Relaxed crystal structures

La4Cu3MoO12 (R3m), relaxed in r2SCAN:
{"group": "R3m", "cell": {"a": 7.864, "c": 16.885}, "sites": [["La", "3a", 0, 0, 0], ["La", "9b", 0.1663, 0.8337, 0.3417], ["Cu", "9b", 0.1926, 0.8074, 0.8347], ["Mo", "3a", 0, 0, 0.4993], ["O", "3a", 0, 0, 0.1541], ["O", "3a", 0, 0, 0.3831], ["O", "3a", 0, 0, 0.612], ["O", "9b", 0.1317, 0.8683, 0.4928], ["O", "9b", 0.1664, 0.8336, 0.7264], ["O", "9b", 0.1693, 0.8307, 0.9422]]}

La4Cu3ReO12 (R3m), relaxed in r2SCAN:
{"group": "R3m", "cell": {"a": 7.907, "c": 16.848}, "sites": [["La", "3a", 0, 0, 0], ["La", "9b", 0.1665, 0.8335, 0.3354], ["Cu", "9b", 0.1906, 0.8094, 0.8309], ["Re", "3a", 0, 0, 0.4946], ["O", "3a", 0, 0, 0.1493], ["O", "3a", 0, 0, 0.382], ["O", "3a", 0, 0, 0.6045], ["O", "9b", 0.1288, 0.8712, 0.4902], ["O", "9b", 0.1609, 0.8391, 0.7213], ["O", "9b", 0.1698, 0.8302, 0.9408]]}

AgCu3Ge4O12 (P2/m), relaxed in r2SCAN:
{"group": "P2/m", "cell": {"a": 4.832, "b": 2.979, "c": 17.557, "beta": 89.24}, "sites": [["Ag", "1a", 0, 0, 0], ["Cu", "1c", 0, 0, 0.5], ["Cu", "2m", 1.0207, 0, 0.2572], ["Ge", "2n", 0.5851, 0.5, 0.1407], ["Ge", "2n", 0.4298, 0.5, 0.3799], ["O", "2n", 0.7611, 0.5, 0.0534], ["O", "2n", 0.8106, 0.5, 0.2175], ["O", "2n", 0.2293, 0.5, 0.2978], ["O", "2n", 0.2153, 0.5, 0.4608], ["O", "2m", 0.3817, 0, 0.1442], ["O", "2m", 0.6324, 0, 0.3802]]}

Cu3Ga4AlO12 (R3), relaxed in r2SCAN:
{"group": "R3", "cell": {"a": 4.948, "c": 26.743}, "sites": [["Cu", "3a", 0, 0, 0.325], ["Cu", "3a", 0, 0, 0.6731], ["Cu", "3a", 0, 0, 0.1736], ["Al", "3a", 0, 0, 0.8246], ["Ga", "3a", 0, 0, 0.0716], ["Ga", "3a", 0, 0, 0.4278], ["Ga", "3a", 0, 0, 0.5698], ["Ga", "3a", 0, 0, 0.9275], ["O", "9b", 0.6961, 0.0142, 0.1242], ["O", "9b", 0.3025, -0.0009, 0.3748], ["O", "9b", 0.6988, 0.0031, 0.6232], ["O", "9b", 0.2987, 0.0037, 0.8725]]}

Cu3Ga4AlO12 (Cm), relaxed in r2SCAN:
{"group": "Cm", "cell": {"a": 12.037, "b": 3.012, "c": 11.59, "beta": 103.69}, "sites": [["Cu", "2a", 0.3414, 0, 0.3415], ["Cu", "2a", 0.6615, 0, 0.1658], ["Cu", "2a", 0.3386, 0, 0.8391], ["Al", "2a", 0.6594, 0, 0.6626], ["Ga", "2a", 0.0944, 0, 0.4062], ["Ga", "2a", 0.0936, 0, 0.9036], ["Ga", "2a", 0.9079, 0, 0.1002], ["Ga", "2a", 0.9108, 0, 0.6041], ["O", "2a", 0.1753, 0, 0.0598], ["O", "2a", 0.1644, 0, 0.5646], ["O", "2a", 0.8285, 0, 0.4484], ["O", "2a", 0.8247, 0, 0.9446], ["O", "2a", 0.1733, 0, 0.2849], ["O", "2a", 0.1692, 0, 0.7794], ["O", "2a", 0.8296, 0, 0.2226], ["O", "2a", 0.8225, 0, 0.7173], ["O", "2a", 0.4956, 0, 0.1264], ["O", "2a", 0.5001, 0, 0.6323], ["O", "2a", 0.5064, 0, 0.3789], ["O", "2a", 0.5046, 0, 0.8785]]}

Ba4Cu3ReO12 (R-3m), relaxed in r2SCAN:
{"group": "R-3m", "cell": {"a": 5.696, "c": 28.538}, "sites": [["Ba", "6c", 0, 0, 0.1322], ["Ba", "6c", 0, 0, 0.2828], ["Re", "3a", 0, 0, 0], ["Cu", "3b", 0, 0, 0.5], ["Cu", "6c", 0, 0, 0.412], ["O", "18h", 0.487, 0.513, 0.1216], ["O", "18h", 0.51, 0.49, 0.2959]]}

Ba4Cu3TeO12 (C2/m), relaxed in r2SCAN:
{"group": "C2/m", "cell": {"a": 9.941, "b": 5.71, "c": 10.056, "beta": 109.84}, "sites": [["Ba", "4i", 0.2146, 0, 0.6422], ["Ba", "4i", 0.3685, 0, 0.1131], ["Cu", "2a", 0, 0, 0], ["Cu", "4i", 0.0835, 0, 0.2651], ["Te", "2d", 0, 0.5, 0.5], ["O", "4i", 0.1156, 0, 0.8639], ["O", "4i", 0.3044, 0, 0.3736], ["O", "8j", 0.0472, 0.2599, 0.387], ["O", "8j", 0.1108, 0.2211, 0.1266]]}

Ba4Cu3ReO12 (P3m1), relaxed in r2SCAN:
{"group": "P3m1", "cell": {"a": 5.704, "c": 9.538}, "sites": [["Ba", "1a", 0, 0, 0.01], ["Ba", "1a", 0, 0, 0.4684], ["Ba", "1b", "1/3", "2/3", 0.245], ["Ba", "1c", "2/3", "1/3", 0.7156], ["Re", "1b", "1/3", "2/3", 0.8649], ["Cu", "1b", "1/3", "2/3", 0.5787], ["Cu", "1c", "2/3", "1/3", 0.1001], ["Cu", "1c", "2/3", "1/3", 0.3672], ["O", "3d", 0.4916, 0.5084, 0.9749], ["O", "3d", 0.5012, 0.4988, 0.4821], ["O", "3d", 0.1823, 0.8177, 0.7457], ["O", "3d", 0.8186, 0.1814, 0.2288]]}
